Relaxed structures from a DFT study of one Al atom on free-standing pristine monolayer h-BN, at 2% biaxial tension

They can include metastable forms and reference structures, such as a clean host or a free molecule. Learned potentials proposed many of the starting structures, and made any amorphous part.

A slab (1 Al, 36 B and 36 N atoms, net moment 1 μB), relaxed in r2SCAN+rVV10:
73
Lattice="15.2964 0 0 -7.6482 13.247 0 0 0 14" pbc="T T F"
N 3.837 0.729 5.737
N 6.386 0.729 5.736
N 8.934 0.729 5.739
B 2.565 1.467 5.743
B 5.111 1.466 5.737
B 7.659 1.465 5.738
B 10.205 1.466 5.745
N 0.014 2.947 5.722
N 2.562 2.938 5.737
N 5.111 2.937 5.737
N 7.66 2.937 5.739
N 10.209 2.937 5.745
B -1.259 3.678 5.736
B 1.288 3.678 5.727
B 3.836 3.673 5.736
B 6.385 3.673 5.738
B 8.933 3.673 5.742
B 11.481 3.675 5.745
N -1.264 5.146 5.731
N 1.287 5.148 5.725
N 3.836 5.145 5.732
N 6.385 5.144 5.736
N 8.934 5.144 5.739
N 11.483 5.144 5.739
B -2.538 5.882 5.736
B 0.012 5.882 5.729
B 2.561 5.882 5.729
B 5.11 5.88 5.733
B 7.659 5.88 5.738
B 10.208 5.88 5.739
N -2.538 7.353 5.734
N 0.011 7.353 5.729
N 2.56 7.353 5.728
N 5.11 7.352 5.731
N 7.659 7.351 5.737
N 10.209 7.351 5.736
B -3.813 8.088 5.735
B -1.264 8.089 5.732
B 1.286 8.088 5.729
B 3.834 8.087 5.729
B 6.384 8.087 5.736
B 8.934 8.087 5.737
N -3.813 9.56 5.734
N -1.264 9.56 5.732
N 1.285 9.56 5.729
N 3.833 9.557 5.724
N 6.384 9.558 5.737
N 8.935 9.558 5.736
B -5.087 10.294 5.735
B -2.538 10.296 5.733
B 0.011 10.296 5.732
B 2.559 10.294 5.728
B 5.107 10.291 5.726
B 7.66 10.291 5.743
N -5.087 11.768 5.734
N -2.538 11.768 5.734
N 0.011 11.768 5.734
N 2.559 11.767 5.731
N 5.102 11.761 5.721
B -6.359 12.502 5.747
B -3.811 12.505 5.735
B -1.263 12.504 5.735
B 1.285 12.503 5.735
B 3.833 12.497 5.735
N 1.291 0.729 5.757
N 11.484 0.728 5.752
N 14.033 0.729 5.832
B 0.024 1.482 5.807
B 12.745 1.473 5.767
N 12.759 2.937 5.752
N 7.662 11.764 5.756
B 6.376 12.484 5.807
Al 14.385 0.517 8.279

A slab (1 Al, 36 B and 36 N atoms, net moment 1 μB), relaxed in r2SCAN+rVV10:
73
Lattice="15.2964 0 0 -7.6482 13.247 0 0 0 14" pbc="T T F"
N 3.824 0.719 5.741
N 6.372 0.72 5.74
N 8.921 0.72 5.742
N 11.469 0.719 5.744
B 5.098 1.455 5.747
B 7.646 1.456 5.745
N 1.274 5.142 5.744
B -0.001 5.877 5.749
B 2.55 5.876 5.746
N -2.552 7.344 5.744
N -0.002 7.345 5.742
N 2.548 7.345 5.739
N 5.097 7.343 5.74
N 7.646 7.343 5.741
N 10.196 7.343 5.744
B -3.827 8.08 5.74
B -1.277 8.081 5.741
B 1.273 8.081 5.738
B 3.823 8.08 5.736
B 6.372 8.079 5.736
B 8.92 8.079 5.738
N 6.371 9.55 5.728
N 8.921 9.55 5.729
N -3.825 9.55 5.731
N -1.276 9.551 5.733
N 1.272 9.551 5.732
N 3.821 9.55 5.729
B -5.1 10.285 5.728
B -2.551 10.286 5.731
B -0.002 10.287 5.732
B 2.547 10.287 5.73
B 5.096 10.285 5.727
B 7.646 10.287 5.731
N -5.098 11.755 5.726
N -2.551 11.758 5.729
N -0.002 11.759 5.731
N 2.546 11.758 5.729
N 5.094 11.755 5.726
N 7.646 11.756 5.736
B -6.373 12.49 5.736
B -3.825 12.492 5.732
B -1.276 12.494 5.733
B 1.272 12.495 5.734
B 3.821 12.492 5.733
B 6.369 12.49 5.735
N 1.281 0.711 5.755
N 14.01 0.71 5.753
B 2.548 1.448 5.76
B 12.745 1.447 5.763
B 10.195 1.455 5.75
N 2.546 2.929 5.789
N 5.097 2.928 5.758
N 7.646 2.928 5.753
N 10.196 2.928 5.762
N 12.747 2.928 5.793
B -1.289 3.678 5.794
B 1.285 3.68 5.793
B 3.825 3.666 5.769
B 6.372 3.664 5.755
B 8.92 3.664 5.758
B 11.467 3.665 5.775
N -1.278 5.141 5.751
N 3.823 5.136 5.758
N 6.372 5.136 5.754
N 8.921 5.135 5.757
N 11.47 5.136 5.765
B -2.554 5.876 5.753
B 5.098 5.872 5.752
B 7.646 5.872 5.751
B 10.194 5.872 5.756
B -0.003 1.431 5.873
N -0.001 2.933 5.863
Al 0.045 2.663 8.274

A slab (1 Al, 36 B and 36 N atoms, net moment 1 μB), relaxed in r2SCAN+rVV10:
73
Lattice="15.2964 0 0 -7.6482 13.247 0 0 0 14" pbc="T T F"
N 3.823 0.737 5.723
N 6.368 0.738 5.727
N 8.914 0.739 5.73
N 11.46 0.738 5.729
N 14.002 0.736 5.741
B 5.097 1.475 5.73
B 7.642 1.475 5.731
B 10.188 1.475 5.731
B 12.734 1.474 5.734
N 5.092 2.947 5.742
N 7.641 2.947 5.733
N 10.189 2.947 5.733
N 12.737 2.948 5.74
N -0.011 2.958 5.747
B -1.285 3.687 5.737
B 6.368 3.683 5.74
B 8.916 3.683 5.734
B 11.465 3.683 5.737
N -1.284 5.158 5.731
N 1.267 5.156 5.739
N 3.817 5.154 5.747
N 6.366 5.155 5.741
N 8.915 5.155 5.736
N 11.464 5.155 5.734
B -2.558 5.892 5.732
B -0.009 5.892 5.734
B 2.542 5.891 5.742
B 5.092 5.891 5.743
B 7.641 5.89 5.74
B 10.19 5.89 5.735
N -2.557 7.363 5.731
N -0.008 7.363 5.732
N 2.542 7.362 5.738
N 5.092 7.362 5.741
N 7.641 7.362 5.741
N 10.19 7.362 5.735
B -3.831 8.097 5.732
B -1.282 8.098 5.731
B 1.267 8.098 5.734
B 3.817 8.098 5.739
B 6.366 8.097 5.743
B 8.916 8.097 5.74
N -3.831 9.569 5.729
N -1.282 9.57 5.729
N 1.267 9.57 5.732
N 3.817 9.57 5.738
N 6.367 9.57 5.746
N 8.916 9.57 5.744
B -5.104 10.301 5.733
B -2.556 10.305 5.729
B -0.007 10.306 5.73
B 2.542 10.306 5.734
B 5.09 10.306 5.741
N -5.103 11.775 5.729
N -2.555 11.777 5.726
N -0.007 11.777 5.728
N 2.541 11.777 5.731
N 5.09 11.777 5.737
B -3.826 12.512 5.729
B -1.28 12.514 5.728
B 1.267 12.514 5.73
B 3.814 12.515 5.732
B 6.359 12.517 5.75
N 1.272 0.737 5.842
B 2.562 1.477 5.775
N 2.543 2.945 5.773
B 1.261 3.687 5.752
B 3.82 3.684 5.755
B 7.641 10.302 5.754
N 7.642 11.779 5.772
B -6.375 12.496 5.77
B -0.028 1.485 5.853
Al 1.082 0.908 8.277

A slab (1 Al, 36 B and 36 N atoms, net moment 1 μB), relaxed in r2SCAN+rVV10:
73
Lattice="15.2964 0 0 -7.6482 13.247 0 0 0 14" pbc="T T F"
Al 0.911 0.532 5.711
N 1.263 0.73 8.174
B -0.024 1.483 8.199
B 2.551 1.474 8.238
N 7.634 11.765 8.249
B -6.377 12.486 8.202
N 3.813 0.73 8.253
N 6.362 0.73 8.269
N 8.911 0.731 8.274
N 11.459 0.731 8.273
N 14.005 0.73 8.251
B 5.091 1.467 8.261
B 7.637 1.467 8.272
B 10.185 1.467 8.275
B 12.731 1.468 8.266
N -0.014 2.949 8.284
N 2.538 2.938 8.251
N 5.087 2.938 8.261
N 7.636 2.938 8.273
N 10.185 2.938 8.278
N 12.734 2.939 8.275
B -1.288 3.679 8.284
B 1.259 3.679 8.269
B 3.815 3.676 8.259
B 6.363 3.675 8.268
B 8.912 3.675 8.277
B 11.46 3.675 8.279
N -1.287 5.149 8.289
N 1.264 5.148 8.276
N 3.813 5.146 8.266
N 6.362 5.146 8.271
N 8.911 5.146 8.281
N 11.46 5.146 8.287
B -2.562 5.883 8.288
B -0.012 5.884 8.282
B 2.538 5.883 8.27
B 5.088 5.882 8.269
B 7.637 5.882 8.276
B 10.186 5.882 8.285
N -2.56 7.354 8.289
N -0.011 7.355 8.282
N 2.538 7.354 8.272
N 5.087 7.353 8.271
N 7.637 7.353 8.275
N 10.186 7.353 8.286
B -3.835 8.088 8.288
B -1.286 8.09 8.285
B 1.263 8.09 8.276
B 3.813 8.089 8.271
B 6.362 8.088 8.271
B 8.912 8.089 8.278
N -3.833 9.559 8.289
N -1.285 9.562 8.283
N 1.264 9.562 8.276
N 3.813 9.561 8.271
N 6.362 9.56 8.269
N 8.912 9.56 8.274
B -5.107 10.293 8.284
B -2.56 10.296 8.283
B -0.011 10.297 8.278
B 2.538 10.298 8.273
B 5.087 10.296 8.27
B 7.636 10.293 8.264
N -5.102 11.762 8.286
N -2.559 11.769 8.278
N -0.011 11.77 8.275
N 2.538 11.77 8.273
N 5.087 11.769 8.271
B -3.833 12.499 8.271
B -1.285 12.505 8.273
B 1.263 12.506 8.274
B 3.811 12.506 8.272
B 6.359 12.504 8.258

A slab (36 B and 36 N atoms), relaxed in r2SCAN+rVV10:
72
Lattice="15.2964 0 0 -7.6482 13.247 0 0 0 14" pbc="T T F"
N 1.27 0.738 6.997
N 3.819 0.738 6.999
N 6.368 0.738 7.001
N 8.918 0.738 7
N 11.467 0.738 6.998
N 14.016 0.738 6.998
B -0.005 1.474 6.997
B 2.544 1.474 6.998
B 5.093 1.474 7
B 7.643 1.474 7.001
B 10.192 1.474 6.999
B 12.741 1.474 6.997
N -0.005 2.946 6.997
N 2.544 2.946 6.999
N 5.094 2.946 7.001
N 7.643 2.946 7.001
N 10.192 2.946 6.999
N 12.742 2.946 6.998
B -1.28 3.682 6.998
B 1.269 3.682 6.999
B 3.819 3.682 7.001
B 6.368 3.682 7.001
B 8.918 3.682 7
B 11.467 3.682 6.999
N -1.28 5.154 6.999
N 1.27 5.154 7
N 3.819 5.154 7.002
N 6.368 5.154 7.002
N 8.918 5.154 7.001
N 11.467 5.154 7
B -2.555 5.89 7
B -0.005 5.89 7.001
B 2.544 5.89 7.002
B 5.093 5.89 7.002
B 7.643 5.89 7.001
B 10.192 5.89 7
N -2.555 7.362 7.002
N -0.005 7.362 7.002
N 2.544 7.362 7.002
N 5.093 7.362 7.002
N 7.643 7.362 7.001
N 10.192 7.362 7.001
B -3.829 8.098 7.001
B -1.28 8.098 7.002
B 1.27 8.098 7.002
B 3.819 8.098 7.002
B 6.368 8.098 7.001
B 8.918 8.098 7
N -3.829 9.57 7.001
N -1.28 9.57 7.003
N 1.269 9.57 7.002
N 3.819 9.57 7
N 6.368 9.57 6.999
N 8.918 9.57 6.999
B -5.104 10.305 6.999
B -2.555 10.306 7.002
B -0.005 10.306 7.002
B 2.544 10.305 7.001
B 5.093 10.306 6.999
B 7.643 10.306 6.998
N -5.104 11.777 6.998
N -2.555 11.777 7.001
N -0.005 11.777 7.002
N 2.544 11.777 7
N 5.093 11.777 6.997
N 7.643 11.777 6.997
B -6.379 12.513 6.997
B -3.829 12.513 6.999
B -1.28 12.513 7.001
B 1.269 12.513 7.001
B 3.819 12.513 6.998
B 6.368 12.513 6.997
